Relaxed structures: BaAu2SiSe4

In BaAu2SiSe4, every Si atom was replaced by Ge or Sn. Each began in the structure of BaAu2SiSe4, and the atoms and the lattice relaxed within its symmetry.

BaAu2SiSe4 (I222), relaxed in r2SCAN:
{"group": "I222", "cell": {"a": 6.61, "b": 8.091, "c": 8.331}, "sites": [["Au", "4j", 0, 0.5, 0.1754], ["Ba", "2a", 0, 0, 0], ["Se", "8k", 0.1928, 0.1695, 0.6605], ["Si", "2c", 0, 0, 0.5]]}

BaAu2GeSe4 (I222), relaxed in PBEsol:
{"group": "I222", "cell": {"a": 6.68, "b": 7.759, "c": 8.305}, "sites": [["Au", "4j", 0, 0.5, 0.1743], ["Ba", "2a", 0, 0, 0], ["Ge", "2c", 0, 0, 0.5], ["Se", "8k", 0.2001, 0.1809, 0.6691]]}

BaAu2GeSe4 (I222), held on the lattice of BaAu2SiSe4, relaxed in r2SCAN:
{"group": "I222", "cell": {"a": 6.61, "b": 8.09, "c": 8.332}, "sites": [["Au", "4j", 0, 0.5, 0.1774], ["Ba", "2a", 0, 0, 0], ["Ge", "2c", 0, 0, 0.5], ["Se", "8k", 0.1993, 0.175, 0.6668]]}

BaAu2GeSe4 (I222), held on the lattice of BaAu2SiSe4, relaxed in PBEsol:
{"group": "I222", "cell": {"a": 6.586, "b": 7.758, "c": 8.246}, "sites": [["Au", "4j", 0, 0.5, 0.1762], ["Ba", "2a", 0, 0, 0], ["Ge", "2c", 0, 0, 0.5], ["Se", "8k", 0.1991, 0.1835, 0.6695]]}
